Relaxed structures from a DFT study of an O vacancy near the interface of Hf0.5Zr0.5O2/SiO2 on Si(001)

They can include metastable forms and reference structures, such as a clean host or a free molecule. Learned potentials proposed many of the starting structures, and made any amorphous part.

A periodic cell (H8Hf34O259Si244Zr32, charge +1, net moment 1 μB), relaxed in HSE06:
577
Lattice="10.8885 10.8885 0 -10.8885 10.8885 0 1.0861 -0.355 38.0228" pbc="T T T"
O -2.538 8.095 0.204
O -7.999 13.612 0.155
O 2.88 13.592 0.165
O -2.503 19.028 0.241
Si -1.398 9.25 0.274
Si -6.837 14.75 0.297
Si 4.065 14.707 0.296
Si -1.361 20.187 0.289
Si 1.624 1.736 0.432
Si 2.024 7.04 0.363
Si -6.744 9.399 0.448
Si 4.137 9.361 0.431
Si 2.055 17.947 0.398
Si -3.663 6.964 0.502
Si 1.643 12.572 0.458
Si -1.678 3.573 0.633
Si -3.362 12.694 0.603
Si 7.548 12.68 0.604
Si -3.587 17.868 0.594
Si -1.665 14.449 0.663
Si 0.273 8.137 1.555
Si -8.026 10.952 1.636
Si 0.294 19.044 1.569
Si 3.045 5.463 1.726
Si -2.384 10.897 1.716
Si 2.877 10.911 1.652
Si 8.524 10.909 1.747
Si -5.189 13.689 1.679
Si 5.704 13.653 1.679
Si 3.066 16.334 1.722
Si -2.555 5.382 1.812
Si -5.221 8.189 1.76
Si 5.673 8.187 1.767
Si 0.134 2.766 1.872
Si 0.147 13.623 1.882
Si -2.498 16.267 1.873
Si -1.076 6.789 3.007
Si -9.316 9.541 3.019
Si 1.556 9.516 3.016
Si -6.586 12.278 2.994
Si 4.31 12.251 3.002
Si -1.035 17.691 3.039
Si 1.587 4.162 3.085
Si -6.514 6.792 3.135
Si 4.37 6.795 3.137
Si -3.825 9.568 3.059
Si 7.07 9.569 3.067
Si 1.6 15.035 3.081
Si -1.067 1.299 3.216
Si -3.936 4.102 3.171
Si -1.08 12.163 3.205
Si -3.93 14.998 3.188
Si -7.94 8.186 4.398
Si -2.455 8.162 4.381
Si 2.941 8.181 4.402
Si -5.229 10.917 4.392
Si 5.667 10.909 4.408
Si -7.933 13.631 4.393
Si 2.963 13.618 4.392
Si -2.447 19.052 4.391
Si -2.511 2.709 4.453
Si -5.217 5.462 4.548
Si 0.237 5.488 4.454
Si -10.597 10.837 4.513
Si 0.282 10.823 4.509
Si -2.509 13.586 4.452
Si 0.267 16.369 4.466
Si -5.219 16.357 4.554
Si -1.13 4.092 5.787
Si 4.278 4.081 5.818
Si -3.804 6.833 5.813
Si 1.594 6.841 5.794
Si -6.571 9.543 5.77
Si -1.126 9.489 5.81
Si 4.313 9.539 5.774
Si -3.879 12.247 5.794
Si -9.253 12.262 5.802
Si 1.631 12.254 5.795
Si 7.014 12.252 5.797
Si -1.125 14.976 5.782
Si 4.282 14.965 5.816
Si -3.803 17.725 5.817
Si 1.61 17.733 5.8
Si -1.12 20.388 5.812
Si 0.239 2.728 7.144
Si 2.934 5.47 7.149
Si -5.199 8.19 7.147
Si -2.499 10.881 7.125
Si 8.393 10.886 7.129
Si 0.241 13.612 7.141
Si -2.471 5.449 7.176
Si 0.232 8.154 7.179
Si 5.688 8.19 7.151
Si -7.908 10.905 7.17
Si 2.977 10.903 7.17
Si -5.225 13.615 7.15
Si 5.665 13.616 7.153
Si -2.468 16.334 7.172
Si 2.945 16.357 7.152
Si 0.236 19.044 7.176
Si -1.146 1.364 8.488
Si -3.864 4.083 8.509
Si 1.583 4.114 8.502
Si -6.564 6.81 8.503
Si -1.121 6.806 8.549
Si 4.318 6.809 8.501
Si -9.291 9.53 8.508
Si -3.837 9.545 8.513
Si 1.594 9.528 8.508
Si 7.052 9.549 8.512
Si -1.148 12.249 8.483
Si -6.55 12.267 8.534
Si 4.337 12.267 8.533
Si -3.865 14.97 8.505
Si 1.586 15.002 8.498
Si -1.12 17.695 8.544
Si 2.975 2.783 9.847
Si 0.191 10.867 9.837
Si 11.082 10.868 9.838
Si 2.975 13.672 9.847
Si -2.517 2.709 9.865
Si -5.215 5.446 9.873
Si 0.232 5.441 9.897
Si 5.67 5.445 9.869
Si -7.913 8.181 9.867
Si -2.499 8.177 9.889
Si 2.974 8.181 9.867
Si 8.39 8.177 9.886
Si -5.172 10.912 9.879
Si 5.717 10.913 9.879
Si -2.518 13.595 9.861
Si 0.233 16.329 9.892
Si 1.582 1.38 11.083
Si 1.582 12.268 11.08
Si -1.183 4.086 11.207
Si -3.879 6.818 11.23
Si 1.605 6.822 11.226
Si 7.007 6.819 11.224
Si -6.513 9.536 11.206
Si 4.375 9.535 11.204
Si -1.183 14.974 11.2
Si 1.606 17.71 11.223
Si 4.336 4.106 11.279
Si -1.162 9.54 11.273
Si 9.727 9.54 11.271
Si -3.841 12.248 11.294
Si 7.047 12.249 11.296
Si 4.336 14.995 11.279
Si 0.192 2.654 12.441
Si -7.901 10.974 12.411
Si 2.987 10.974 12.408
Si 0.191 13.543 12.436
Si -2.532 5.466 12.583
Si 2.984 5.517 12.613
Si -5.189 8.183 12.64
Si 0.238 8.174 12.586
Si 5.699 8.181 12.637
Si -2.532 16.354 12.575
Si 2.983 16.407 12.612
Si 0.239 19.062 12.584
Si -2.539 10.851 12.705
Si 8.349 10.851 12.704
Si -5.193 13.619 12.665
Si 5.696 13.62 12.666
Si 1.547 4.046 13.713
Si 1.685 9.607 13.748
Si 1.545 14.934 13.707
Si -9.205 9.606 13.751
Si -1.142 6.82 13.939
Si -6.592 12.206 13.937
Si -1.087 12.216 13.932
Si 4.295 12.205 13.934
Si 9.8 12.214 13.935
Si -1.144 17.708 13.932
Si -3.86 15.019 14.025
Si 7.027 15.017 14.032
Si -6.622 6.929 14.054
Si 4.268 6.927 14.054
Si -3.869 9.483 14.156
Si 7.018 9.482 14.153
Si 2.635 2.521 15.072
Si 0.059 5.181 15.072
Si 2.634 13.41 15.066
Si 0.059 16.071 15.066
Si 0.576 0.188 15.167
Si -2.15 2.974 15.193
Si -7.595 8.783 15.228
Si 3.293 8.782 15.224
Si -5.775 10.406 15.238
Si 5.113 10.405 15.236
Si 0.577 11.078 15.163
Si -2.15 13.865 15.188
Si -5.023 5.776 15.319
Si 5.868 5.773 15.318
Si 8.252 7.85 15.465
Si -2.636 7.851 15.471
O 1.579 1.396 15.606
O 1.579 12.287 15.606
O -1.033 4.085 15.676
O -1.032 14.976 15.674
O -3.812 6.768 15.777
O 7.077 6.768 15.777
H 0.844 5.803 16.161
H 0.845 16.695 16.153
O 3.049 3.331 16.419
O 3.051 14.227 16.408
O -2.717 13.106 16.52
O 8.177 13.1 16.527
O 0.332 10.256 16.565
H -5.493 10.832 16.639
H 5.396 10.831 16.637
O 0.334 21.148 16.571
O 5.132 5.406 16.725
O 2.509 8.663 16.695
O 5.124 16.308 16.727
O 2.513 19.557 16.7
O -1.971 8.115 16.96
O -1.966 19.006 16.951
Si 1.301 9.373 17.536
Si 1.304 20.264 17.542
O -4.418 14.447 17.933
O 6.475 14.461 17.916
Si 2.581 3.398 17.962
O -0.848 5.943 18.002
Si -3.027 13.627 18.016
Si 7.859 13.632 18.017
Si 2.583 14.289 17.951
O -0.848 16.831 17.992
O 1.065 4.005 18.092
Si 5.308 4.659 18.134
O 1.066 14.895 18.083
Si 5.307 15.552 18.13
Si -1.092 7.532 18.201
O 0.347 8.267 18.23
Si -1.091 18.421 18.192
O 0.349 19.154 18.229
O -1.672 3.508 18.509
O -1.67 14.395 18.503
O 3.82 4.223 18.637
Si -0.391 4.522 18.645
O -8.241 12.811 18.591
O 2.65 12.81 18.572
O 3.82 15.11 18.633
Si -0.39 15.411 18.636
O -8.913 10.275 18.71
O 1.974 10.274 18.701
O -3.411 12.41 18.981
O 7.457 12.427 18.991
O -4.973 5.587 19.317
O 5.92 5.589 19.313
Si -8.837 11.664 19.538
Si 2.051 11.668 19.52
O -1.863 7.769 19.64
O -1.868 18.655 19.628
O 0.543 1.262 19.914
O 0.543 12.159 19.894
O -4.248 10.111 19.99
O 6.63 10.12 19.994
O -0.183 4.764 20.224
O -0.18 15.654 20.215
Si -3.371 11.462 20.271
Si 7.508 11.47 20.274
O -1.782 11.155 20.485
O 9.096 11.158 20.476
Si -4.545 5.223 20.833
Si -4.541 16.115 20.83
O -7.976 11.511 20.892
O 2.914 11.515 20.873
Si -0.524 1.04 21.077
O -3.095 4.594 21.13
Si -0.512 11.935 21.068
O -3.091 15.483 21.127
Si -1.705 8.016 21.237
Si -1.697 18.907 21.223
Hf -4.914 8.827 21.305
Hf 5.979 8.832 21.312
O -4.571 6.694 21.534
O 6.328 6.7 21.528
O -5.631 15.084 21.479
O 5.259 15.073 21.48
O -0.547 8.984 21.631
O -0.526 19.864 21.6
O 3.237 5.797 21.721
O -3.838 12.131 21.656
O 7.05 12.136 21.665
O 3.243 16.677 21.72
Zr -1.187 4.494 21.829
Zr -1.18 15.388 21.82
O -0.879 2.429 21.91
O 4.135 8.274 21.94
O -0.87 13.322 21.904
O -6.754 8.267 21.966
O -3.061 8.586 22.034
O 7.842 8.592 22.029
O -1.576 6.618 22.103
O -1.57 17.509 22.093
O 2.828 3.19 22.217
Si 3.871 4.404 22.244
O 1.54 7.732 22.188
O 2.823 14.074 22.204
Si 3.871 15.283 22.242
O 1.54 18.606 22.191
Si 3.003 7.225 22.418
O 0.157 11.206 22.356
O 11.007 11.191 22.373
Si 3.001 18.098 22.428
O -5.471 10.279 22.602
O 5.426 10.278 22.614
Hf -7.78 11.967 22.8
Hf 3.1 11.967 22.779
Zr 0.675 20.141 23.145
O 0.362 4.814 23.188
Zr 0.676 9.264 23.151
O 0.371 15.71 23.181
O -8.325 10 23.307
O 2.578 10.006 23.309
Zr -3.326 17.549 23.346
Zr -3.337 6.651 23.355
Hf -4.329 11.774 23.545
Hf 6.56 11.779 23.552
O -6.02 12.849 23.593
O 4.852 12.832 23.593
O 1.558 1.856 23.756
O 1.569 12.746 23.769
O 3.823 4.629 23.901
O -4.454 5.038 23.892
O 3.824 15.499 23.902
O -4.445 15.935 23.872
Hf -0.48 1.584 23.965
O -2.065 4.901 23.977
Hf -0.474 12.477 23.958
O -2.504 12.903 24.026
O 8.383 12.905 24.043
O -2.058 15.792 23.97
O 3.321 7.242 24.09
O -5.039 7.622 24.114
O 5.862 7.636 24.104
Zr -6.465 9.217 24.146
O 3.312 18.104 24.099
Hf 1.82 3.862 24.216
Zr 4.423 9.23 24.161
Hf 1.82 14.749 24.215
O 0.548 7.863 24.708
O 0.554 18.742 24.708
Zr -0.495 6.056 24.772
O -2.208 7.471 24.826
O -0.287 10.675 24.771
O 10.598 10.671 24.794
Zr -0.49 16.936 24.772
O -2.19 18.359 24.823
O -4.68 10.192 24.924
O 6.214 10.199 24.937
Hf 5.02 5.959 25.039
O 3.68 11.245 25.132
O -7.199 11.252 25.098
Zr -3.401 14.536 25.057
Zr 7.484 14.538 25.083
Hf 5.005 16.837 25.054
O 0.082 3.087 25.308
O 0.082 13.99 25.298
O 1.352 5.514 25.493
O 1.352 16.393 25.5
O -4.338 12.605 25.557
O 6.541 12.613 25.559
Zr 4.501 13.116 25.743
Zr -6.374 13.12 25.751
O 2.679 3.033 25.937
Hf 2.119 7.356 26.049
O 2.674 13.937 25.952
O -5.326 14.942 25.992
O 5.552 14.939 26.011
O -7.228 8.796 26.052
O 3.678 8.804 26.078
Hf 2.111 18.229 26.06
O -4.229 6.301 26.396
O 6.682 6.296 26.389
O 3.728 6.08 26.555
O -2.292 9.784 26.565
O 8.6 9.78 26.579
O 3.717 16.969 26.587
O -1.149 6.019 26.65
O -1.13 16.916 26.661
Hf -2.624 7.612 26.826
Hf 8.284 7.602 26.821
Hf -0.381 10.475 26.817
Hf 10.508 10.467 26.821
Zr -4.078 10.68 26.786
Zr 6.808 10.673 26.798
O 1.431 0.794 26.909
O 1.241 9.158 26.915
Zr -7.88 10.503 26.932
O 1.433 11.705 26.923
O 1.234 20.025 26.924
O -2.935 3.777 26.991
Zr 2.993 10.504 26.962
O -2.927 14.663 26.961
O -0.98 12.391 27.101
O 9.911 12.371 27.143
Hf 0.904 2.735 27.2
Hf 0.898 13.642 27.201
O -6.218 11.815 27.385
O 4.682 11.831 27.395
O 6.513 8.828 27.612
O -4.404 8.854 27.612
Zr -4.418 15.819 27.949
Zr -4.424 4.963 27.966
O 1.86 6.911 28.089
O -0.966 7.945 28.079
O 1.804 17.749 28.123
O -0.947 18.834 28.099
O -3.661 12.059 28.237
O 7.25 12.054 28.232
O -0.52 3.94 28.264
O -0.536 14.846 28.265
O 2.223 3.787 28.365
Hf -2.049 13.42 28.432
O 2.215 14.67 28.402
Zr 3.316 5.505 28.532
Hf 8.851 13.43 28.461
O -6.008 14.573 28.531
O -2.906 6.208 28.613
O 4.871 14.608 28.562
Zr 3.324 16.378 28.568
O -2.88 17.083 28.626
Hf -0.974 5.886 28.801
Hf -0.954 16.793 28.816
O -5.73 6.448 28.919
O 5.18 6.425 28.896
O -8.095 9.683 28.882
O 2.721 9.729 28.95
O -0.313 10.363 28.901
Zr 0.768 8.534 29.034
O 10.62 10.336 28.956
Zr 0.825 19.436 29.022
Zr 5.576 12.802 29.243
Zr -5.336 12.778 29.28
O 0.909 1.869 29.42
Hf 5.751 8.343 29.419
Hf -5.174 8.396 29.437
O 0.875 12.784 29.451
O 7.258 14.344 29.495
O -3.608 14.388 29.471
O -5.555 10.503 29.722
O 5.38 10.462 29.671
O -7.208 12.405 29.975
O 3.711 12.401 29.958
O 0.114 6.954 30.174
Hf 2.326 3.015 30.262
O -1.678 12.776 30.326
O 9.256 12.765 30.35
Hf 2.328 13.855 30.283
O 0.049 17.962 30.28
O 2.808 5.159 30.402
O -3.584 8.292 30.462
O 7.333 8.286 30.515
O 2.836 16.026 30.462
Hf -7.385 10.369 30.581
Hf 3.591 10.375 30.568
Zr -0.044 11.378 30.642
Zr 10.868 11.406 30.637
O -1.436 4.653 30.805
O 4.404 8.471 30.929
O 0.793 9.385 30.941
O -1.286 15.531 30.87
O 1.113 20.264 30.938
O -6.52 8.502 30.97
O 5.853 13.321 31.332
O -5.07 13.466 31.331
Zr -2.965 14.115 31.45
Zr 7.888 14.095 31.496
O 0.96 3.699 31.649
O 1.93 0.864 31.72
O 1.923 11.748 31.678
O 1.107 14.561 31.806
Si -0.393 4.502 32.013
Si -3.242 8.456 32.025
O 3.47 3.487 32.095
Si 7.411 8.381 32.097
O 3.553 14.266 32.12
Si -0.254 15.383 32.09
O -3.836 4.909 32.185
Hf 0.179 7.914 32.22
O 9.767 10.767 32.237
O -3.691 15.845 32.215
Hf 0.545 18.743 32.197
O -1.814 7.85 32.293
O -1.067 10.987 32.337
O 2.215 7.309 32.35
O 2.449 18.147 32.391
Zr 2.348 5.276 32.483
O -3.492 9.983 32.469
O 8.556 7.318 32.613
O 7.339 9.868 32.617
Si 4.833 13.428 32.597
Si -6.106 13.601 32.594
Zr 2.611 16.056 32.578
O 0.216 5.833 32.677
O 3.147 9.802 32.694
O 7.831 12.516 32.701
O -3.081 12.629 32.717
O 0.4 16.735 32.685
O -4.445 7.611 32.84
O -7.617 9.886 32.815
O 6.208 7.426 32.864
O 4.229 11.957 32.939
Hf 3.992 7.916 32.965
Hf -6.7 8.023 33.033
Si 8.398 11.062 33.038
Si -2.509 11.161 33.034
O -6.655 12.116 32.989
O 4.734 16.837 33.013
Si 7.394 6.209 33.136
Si 2.714 11.32 33.052
Si -8.121 11.409 33.095
O -1.142 3.572 33.15
Si -4.509 5.939 33.188
O -1.029 14.537 33.26
O 5.448 14.129 33.933
O -5.516 14.322 33.927
O 0.177 19.625 33.931
O 0.224 8.788 33.998
O 1.938 0.791 34.42
O 2.498 5.204 34.442
O 1.955 11.584 34.414
O 2.503 16.159 34.52
O -3.686 5.881 34.588
O 8.375 10.945 34.664
O -2.612 11.03 34.657
O -3.302 16.72 34.661
Si -0.893 3.441 34.813
O 3.567 7.524 34.847
Si -0.774 14.319 34.898
O 3.608 18.534 34.89
O 0.632 2.894 35.156
O 0.718 13.695 35.211
O -1.59 7.457 35.35
O 8.811 13.396 35.345
O 3.492 2.566 35.435
O -1.252 4.911 35.358
Si -0.108 8.159 35.435
O 3.541 13.329 35.426
O -2.032 13.458 35.388
Si 1.973 1.972 35.546
Si 2.511 6.442 35.484
Si 5.159 13.61 35.471
Si -5.777 13.764 35.45
O -0.961 15.792 35.537
Si 2.592 17.421 35.531
O -1.458 18.358 35.491
Si -0.03 19.128 35.459
Si -2.386 6.069 35.569
O 6.259 12.398 35.594
O -4.651 12.57 35.563
Si 2.022 12.736 35.566
O 1.021 7.033 35.696
Si 7.875 12.112 35.671
Si -3.052 12.216 35.664
Si -2.11 16.92 35.751
O 1.138 18.071 35.753
O -0.036 9.203 36.701
O 5.48 14.624 36.703
O -5.455 14.74 36.717
O 0.001 20.187 36.713
O 1.888 1.285 37.008
O 2.875 5.905 36.971
O 1.942 12.05 37.024
O 2.94 16.825 36.994
O -3.007 6.002 37.063
H 5.867 9.589 37.247
O -2.746 11.745 37.165
O 8.211 11.677 37.173
O -2.859 16.823 37.169
H -0.127 3.633 37.316
H -5.01 9.615 37.259
H -0.081 14.505 37.361
O -6.743 7.915 37.992
O 4.137 7.883 37.964
